Relaxed structures from a DFT study of interstitial H near the interface of amorphous Al2O3 on amorphous InGaZn4O7

They can include metastable forms and reference structures, such as a clean host or a free molecule. Learned potentials proposed many of the starting structures, and made any amorphous part.

A periodic cell (Al104Ga22HIn22O310Zn88, charge +1), relaxed in HSE06:
547
Lattice="11 11 0 -11 11 0 0 0 25.5228" pbc="T T T"
Zn 3.577 4.394 0.032
Al -7.38 12.349 0.013
Al 3.62 12.349 0.042
Zn 3.574 15.378 0.046
Zn 0.56 1.345 0.167
O -2.425 7.786 0.171
Zn 0.557 12.346 0.183
O -5.481 14.878 0.156
O 5.52 14.879 0.172
O -2.438 18.758 0.167
Al -0.311 4.604 0.329
Zn 2.253 6.966 0.332
Al -0.307 15.587 0.325
Zn 2.258 17.952 0.333
Zn -0.471 7.928 0.422
Zn -5.903 8.645 0.362
Zn 5.091 8.637 0.367
Zn -0.478 18.9 0.423
Ga -4.356 11.509 0.493
Ga 6.648 11.498 0.492
O -3.993 9.741 0.564
O 7.004 9.728 0.568
In -3.423 16.827 0.649
In -3.412 5.846 0.665
O -7.794 8.837 0.761
O 3.2 8.839 0.76
O 3.005 5.619 1.416
O -4.981 7.216 1.417
O 6.019 7.202 1.416
Zn -2.377 13.3 1.411
Zn 8.626 13.299 1.403
O 3.005 16.61 1.424
O -7.035 12.857 1.674
O 3.96 12.872 1.696
O -0.556 1.56 1.815
O -0.562 12.559 1.828
O -3.216 3.98 2.054
O -0.123 4.492 2.111
O 0.873 7.609 2.088
In 7.75 8.449 2.105
In -3.246 8.467 2.103
O -4.126 12.365 2.1
O 6.879 12.358 2.101
O -3.223 14.987 2.052
O -0.125 15.479 2.11
O 0.871 18.6 2.094
In -5.273 14.199 2.254
In 5.737 14.195 2.26
Zn -6.527 6.525 2.368
Zn 4.472 6.523 2.373
O -2.343 6.593 2.545
Zn 1.377 5.71 2.562
Zn -8.628 8.891 2.591
Zn 2.375 8.899 2.597
Zn 1.369 16.704 2.563
O -2.327 17.59 2.551
Zn -0.286 10.904 2.795
Zn 10.7 10.899 2.771
O -1.457 9.36 2.957
O -9.318 10.684 3.03
O 1.686 10.685 3.047
Ga -7.934 11.964 3.028
Ga 3.065 11.965 3.046
O -1.461 20.354 2.95
Zn 0.347 2.801 3.143
Zn 0.343 13.8 3.153
O -6.118 15.876 3.305
O 4.886 15.877 3.299
Zn -0.499 7.695 3.527
Zn -0.508 18.686 3.529
In -2.048 4.825 3.624
O -7.201 7.912 3.614
O 3.804 7.915 3.612
O -4.033 9.584 3.639
O 6.965 9.57 3.641
In -2.056 15.824 3.632
O 2.19 2.444 3.788
O -6.597 11.017 3.836
O 4.411 11.012 3.835
Zn -4.685 11.645 3.85
Zn 6.323 11.634 3.846
O 2.185 13.446 3.803
O 1.971 5.458 4.438
Zn -5.707 8.939 4.427
Zn 5.292 8.937 4.441
O -5.444 13.542 4.355
O 5.549 13.538 4.357
O 1.963 16.46 4.442
In 3.454 3.854 4.627
Ga -2.35 10 4.604
Ga 8.649 9.992 4.6
In 3.455 14.863 4.616
O -0.775 3.405 4.676
O -0.782 14.402 4.686
Zn -5.232 5.716 4.827
O -0.714 11.152 4.793
O 10.279 11.154 4.774
Zn -5.229 16.71 4.835
O 0.942 8.382 4.855
O 0.935 19.388 4.863
O -1.032 6.316 5.013
O -1.034 17.311 5.028
Zn 2.625 7.305 5.07
Zn -9.943 10.342 5.092
Zn 1.058 10.332 5.139
Zn 2.617 18.309 5.072
O -3.41 5.009 5.266
O -3.409 16.003 5.283
O -3.322 11.421 5.358
O 7.675 11.405 5.362
O -4.64 7.365 5.553
O 6.364 7.36 5.565
In 0.397 4.831 5.728
Zn -6.756 11.462 5.72
Zn 4.271 11.48 5.715
In 0.394 15.831 5.736
O -2.07 8.63 5.81
O -2.068 19.625 5.808
Ga -2.862 6.847 5.891
Zn -1.578 12.528 5.944
Zn 9.42 12.525 5.934
Ga -2.861 17.848 5.915
O -6.346 15.628 6.084
O 4.644 15.641 6.078
O -5.93 9.729 6.188
O 5.067 9.731 6.203
O -8.61 11.198 6.208
O 2.418 11.222 6.203
In -4.547 14.211 6.184
In 6.453 14.22 6.172
In -0.23 7.948 6.579
In -0.233 18.947 6.587
O 1.807 3.573 6.673
O 1.8 14.579 6.69
O 3.268 7.698 6.842
Zn -4.386 10.8 6.893
Zn 6.626 10.786 6.909
O 3.242 18.705 6.854
Zn 1.514 1.651 7.026
O -5.638 12.452 7.008
O 5.382 12.451 7.017
Zn 1.516 12.66 7.008
O 8.198 13.462 7.134
Zn -5.696 8.108 7.209
Zn 5.343 8.114 7.232
O -2.802 13.45 7.161
O 0.567 6.16 7.409
Zn -8.238 9.573 7.449
Zn 2.814 9.573 7.426
O 0.554 17.152 7.425
O 0.795 9.418 7.532
O -0.299 1.454 7.6
O -0.289 12.453 7.606
O 0.763 20.391 7.597
O -2.279 6.859 7.715
O -2.279 17.871 7.746
Zn 4.694 5.115 7.967
Zn 4.682 16.118 7.967
Zn 2.332 6.784 8.234
O -4.736 15.036 8.202
O 6.253 15.036 8.182
Zn 2.311 17.787 8.253
O 6.76 9.626 8.447
O -4.257 9.663 8.44
Zn -1.288 2.852 8.547
Ga 1.982 3.823 8.524
O 5.609 6.745 8.548
O -5.4 6.759 8.541
Ga 1.973 14.821 8.539
Zn 0.083 10.813 8.632
Zn -6.753 12.176 8.575
Zn 4.241 12.175 8.567
Zn -1.281 13.843 8.562
Zn 0.036 21.818 8.644
Zn -3.691 5.601 8.831
Zn -3.984 13.37 8.813
Zn 7.007 13.361 8.784
Zn -3.679 16.616 8.845
Zn -0.735 5.716 8.945
O -7.164 10.292 8.929
O 3.846 10.294 8.93
O -8.428 13.112 8.902
O 2.571 13.115 8.926
Zn -0.758 16.713 8.952
O 3.129 5.104 9.119
In -2.728 8.468 9.052
In 8.327 8.499 9.133
O 3.119 16.105 9.127
O -2.192 4.464 9.345
O 0.411 4.003 9.424
O 0.396 14.991 9.434
O -2.205 15.44 9.391
O -1.503 10.052 9.611
O 9.492 10.121 9.7
O 2.422 7.695 9.877
O -5.293 12.396 9.927
O 5.691 12.412 9.915
O 2.383 18.685 9.903
Zn -5.337 10.211 10.082
Zn 5.699 10.232 10.088
O -2.405 12.999 10.108
O 8.563 13.04 10.077
O -0.49 7.103 10.275
O 1.164 10.943 10.279
O -9.823 10.968 10.255
O -0.55 18.085 10.299
O -3.458 7.076 10.399
Zn -5.477 7.273 10.408
Zn 5.536 7.267 10.406
O -3.453 18.08 10.425
In -8.166 9.597 10.685
In 2.856 9.592 10.688
Ga -2.467 11.273 10.712
Ga 8.558 11.373 10.828
In -8.843 12.683 10.98
In 2.181 12.665 10.991
Ga -2.559 3.679 11.105
Ga 1.15 7.209 11.072
Ga -2.54 14.644 11.138
Ga 1.085 18.239 11.089
Zn 3.503 5.079 11.217
Zn 3.457 16.117 11.232
O -6.264 8.825 11.264
O 4.774 8.828 11.255
Zn -0.254 9.771 11.266
O -3.846 10.336 11.342
O 6.623 14.909 11.336
Zn 0.419 4.389 11.385
O 7.157 10.406 11.379
Ga -5.577 13.428 11.405
Ga 5.439 13.477 11.371
O -4.344 14.822 11.442
Zn 0.405 15.365 11.385
Zn -0.221 20.983 11.369
O -7.264 14.161 11.528
O 3.735 14.191 11.563
Zn -1.995 6.928 11.689
Zn -2.013 17.961 11.744
O -1.383 4.934 11.849
O -7.508 11.304 11.818
O 3.52 11.295 11.799
O -1.385 15.892 11.912
O -6.067 6.144 11.955
O 4.967 6.118 11.959
O 1.212 8.771 12.035
O 1.191 19.817 12.026
O 1.748 5.734 12.073
O -1.255 11.21 12.09
O 1.675 16.733 12.074
O 0.75 2.653 12.162
O 9.796 11.436 12.169
O 0.72 13.601 12.171
O -1.621 19.675 12.634
O -1.593 8.589 12.654
Zn -4.515 5.318 12.752
Zn -4.525 16.275 12.808
O -2.529 2.655 12.892
Ga -0.758 12.7 12.916
Zn -6.327 7.828 13.005
Zn 4.747 7.839 12.988
Zn -3.255 9.552 13.005
Zn 7.728 9.598 13.032
O -2.393 13.599 12.974
Ga -0.804 1.984 13.12
O -5.344 12.594 13.145
O 5.668 12.632 13.103
Al -6.887 11.507 13.423
Al 4.169 11.535 13.394
O -3.001 6.226 13.622
O -3.012 17.236 13.644
Zn 0.011 19.652 13.649
Zn 0.037 8.573 13.685
Zn -1.319 5.307 13.803
Zn -1.36 16.279 13.824
O 3.021 7.554 13.888
Zn 4.276 14.313 13.898
O 2.932 18.487 13.938
Al 2.053 6.072 14.028
Zn 1.586 2.696 14.147
O -4.664 8.344 14.09
Ga -3.836 13.362 14.106
Ga 7.106 13.459 14.104
Zn -6.668 14.233 14.061
Al 1.902 17.035 14.063
O 2.765 4.43 14.249
O 6.335 8.3 14.151
O 3.224 12.685 14.21
O 0.125 17.728 14.154
O 0.276 6.67 14.265
O -6.796 9.954 14.346
O 4.24 10 14.336
O -7.797 12.648 14.295
Zn 1.579 13.637 14.279
O 6.156 15.095 14.302
O 2.746 15.47 14.252
O 0.202 1.271 14.425
O -0.441 3.758 14.392
O -4.766 15.011 14.366
O 0.06 12.329 14.47
O 7.191 10.627 14.621
O -3.796 10.67 14.597
O -0.379 14.895 14.72
O 1.236 9.694 14.798
O 1.223 20.652 14.838
Al 2.849 8.961 14.933
H -0.893 14.104 14.932
Al -3.452 7.312 14.961
Al -8.18 8.901 14.966
Al -3.42 18.316 15.009
Al -5.212 9.762 15.241
Al 5.781 9.749 15.279
Al -10.648 11.024 15.562
Al 0.353 11.033 15.577
O -3.096 12.899 15.786
O 7.776 12.913 15.758
O -1.881 18.884 15.803
O -2.008 7.826 15.852
O 4.407 5.681 16.028
O 1.911 6.025 16.015
O -1.292 10.406 15.958
O 9.684 10.477 15.952
Al -2.863 11.167 15.972
Al 8.086 11.21 15.983
Al 5.907 15.796 16.033
O 4.296 16.718 16.044
O 1.375 16.786 15.984
Al -0.146 17.89 15.97
Al -0.224 3.777 16.106
Al 0.277 6.698 16.081
Al -5.082 15.731 16.071
Al 3.001 4.419 16.151
O -4.284 6.421 16.197
O -6.429 14.223 16.157
O 1.781 14.205 16.23
O 4.691 14.259 16.161
Al 3.157 15.326 16.187
O 1.505 3.26 16.264
O -4.056 17.305 16.298
Al 0.293 15.327 16.386
O -5.711 11.164 16.544
O -0.826 5.432 16.61
O -7.873 8.349 16.596
O 3.173 8.448 16.576
O 5.335 11.155 16.568
O -4.631 8.934 16.704
O 6.391 8.874 16.714
O -1.072 16.56 16.658
O -3.562 4.208 16.943
O 0.341 8.202 17.046
Al -1.27 8.94 16.952
O -3.659 15.048 17.049
Al -1.287 20.062 16.998
O 0.908 11.54 17.073
O -10.147 11.554 17.078
Al -6.267 12.75 17.096
Al 4.824 12.784 17.134
O 0.295 19.26 17.061
O -1.16 2.906 17.243
Al 3.483 6.493 17.386
O -0.337 14.077 17.398
Al 1.573 2.007 17.544
Al 7.961 13.57 17.505
Al 3.566 17.476 17.51
Al -2.371 5.353 17.563
Al 1.438 13.091 17.593
Al -3.309 13.374 17.57
Al -2.593 16.369 17.557
O 7.732 11.006 17.73
O -3.327 11.114 17.715
Al -4.55 7.464 17.783
Al 1.928 8.683 17.83
Al 1.882 19.625 17.844
O 3.081 4.721 17.935
Al 6.39 7.481 17.858
O 3.252 12.562 17.905
Al -4.946 10.251 17.978
Al 6.071 10.265 17.992
O -7.775 12.512 17.958
O 3.077 15.749 17.962
O 6.194 13.361 18.197
O -4.981 13.289 18.256
O 4.978 6.592 18.442
O -5.934 6.569 18.483
O -3.177 6.601 18.521
O 2.389 7.202 18.609
O -1.548 9.463 18.634
O 2.416 18.189 18.645
O -3.302 17.594 18.65
O -1.542 20.444 18.697
O -8.82 10.023 18.835
O 2.22 10.051 18.846
O -2.086 12.937 18.821
O 1.065 2.963 18.925
Al -0.808 3.075 19.116
O -1.806 4.586 19.119
O -4.975 8.825 19.081
O 5.95 8.851 19.089
O 8.78 12.913 19.078
Al -0.734 14.172 19.112
O -1.893 15.568 19.095
Al -2.015 11.187 19.2
Al 3.294 11.408 19.223
O 1.317 13.868 19.197
O -5.953 11.093 19.327
O 5.073 11.175 19.32
Al 8.928 11.156 19.257
Al -7.707 11.314 19.261
Al 2.478 4.202 19.48
Al 2.577 15.155 19.551
Al -5.374 14.121 19.748
Al 5.813 14.095 19.735
Al -1.022 8.542 20.044
O -4.503 4.705 20.063
O 1.119 5.301 20.078
Al -5.783 5.923 20.121
Al 5.166 5.953 20.079
O 0.704 8.434 20.131
O -7.142 14.105 20.123
O 4.041 14.121 20.13
O -4.611 15.682 20.061
O 1.143 16.302 20.068
Al -1.009 19.494 20.073
Al -2.807 5.643 20.15
O -0.341 11.282 20.239
Al -2.834 16.618 20.174
O 0.718 19.408 20.15
Al 2.009 6.973 20.327
O 10.658 11.262 20.267
Al 2.014 17.951 20.345
Al -9.847 10.143 20.429
Al 1.182 10.161 20.413
O -1.69 7.034 20.451
O -3.227 10.935 20.516
O -1.664 17.983 20.476
O 3.549 5.59 20.636
Al -5.938 8.644 20.565
Al 5.012 8.655 20.578
O 7.745 10.808 20.562
O 3.59 16.568 20.652
Al 6.093 11.342 20.849
O -8.576 11.407 20.797
O 2.447 11.424 20.788
Al -4.91 11.365 20.851
O -0.524 14.057 20.947
O -0.473 3.028 20.954
O -7.668 8.328 20.972
O 3.287 8.344 20.972
O -5.169 13.075 21.145
O -5.125 7.164 21.205
O 5.833 7.173 21.19
O 5.98 13.068 21.166
Al 0.562 4.363 21.431
Al 0.584 15.352 21.41
O -1.52 9.22 21.615
O -1.493 20.184 21.646
Al -0.263 1.427 21.68
O -5.676 9.989 21.654
O 5.289 9.994 21.659
Al -0.242 12.449 21.655
Al -6.817 13.643 21.87
Al 4.334 13.629 21.856
O -2.609 5.564 22.017
O 2.197 14.783 22.044
O -2.648 16.551 22.033
O 2.18 3.761 22.058
O 1.822 6.649 22.133
O 1.847 17.642 22.141
Al -1.978 7.32 22.179
Al -2.591 10.539 22.199
Al 8.397 10.484 22.233
Al -1.98 18.297 22.194
O 0.926 10.105 22.343
O -10.072 10.078 22.364
Al 3.272 5.351 22.509
O 9.225 12.125 22.524
O -1.75 12.158 22.523
Al 3.291 16.331 22.518
Al -8.671 11.312 22.591
Al 2.357 11.338 22.564
Al -8.009 8.062 22.741
Al 2.964 8.079 22.741
O -7.071 12.147 22.786
O 3.982 12.152 22.758
O -6.305 15.089 22.821
O 4.735 15.083 22.832
O 1.055 1.62 22.942
O 1.078 12.639 22.915
O -0.208 15.819 22.949
O -0.215 4.827 22.966
O -3.36 7.928 23.027
O 7.624 7.936 23.008
O 6.839 11.31 23.015
O -4.157 11.35 22.967
Al -5.016 7.221 23.096
Al 5.963 7.225 23.083
O -6.777 6.823 23.167
O 4.198 6.84 23.158
O -0.563 7.524 23.247
Al -2.047 4.602 23.343
Al -2.035 15.582 23.331
O -0.567 18.491 23.27
Al -0.39 9.337 23.362
Al -5.932 10.568 23.374
Al 5.069 10.572 23.384
O -3.446 14.389 23.395
O 7.564 14.39 23.405
Al -0.39 20.304 23.376
O -7.743 9.839 23.47
O 3.244 9.863 23.475
Al -3.094 12.674 23.547
Al 7.892 12.664 23.542
Al 0.807 6.376 23.642
Al 0.818 17.356 23.642
Al 1.632 3.283 23.778
Al 1.656 14.274 23.762
O 8.965 9.942 23.896
O -2.042 9.973 23.869
Al -4.962 15.222 23.991
Al 6.055 15.222 24.02
O 2.272 5.108 24.088
O -5.242 8.88 24.08
O 5.746 8.871 24.085
O 2.287 16.095 24.094
O -4.455 5.883 24.228
O 1.925 7.886 24.207
O -4.482 16.886 24.215
O 1.94 18.869 24.207
Al -3.291 8.908 24.544
Al 7.696 8.89 24.55
O -8.001 13.746 24.764
O 3.018 13.731 24.755
Al -8.88 9.564 24.992
Al 2.117 9.584 24.995
O 0.381 3.177 25.095
O -1.923 4.762 25.122
O 0.294 9.562 25.07
O -5.946 11.418 25.064
O 5.044 11.411 25.084
O 0.397 14.168 25.086
O -1.919 15.745 25.112
O 0.3 20.532 25.082
O -2.981 12.48 25.267
O 8.015 12.478 25.265
O 0.34 6.173 25.41
O 0.351 17.153 25.413
O -8.823 11.318 25.478
O 2.176 11.325 25.517
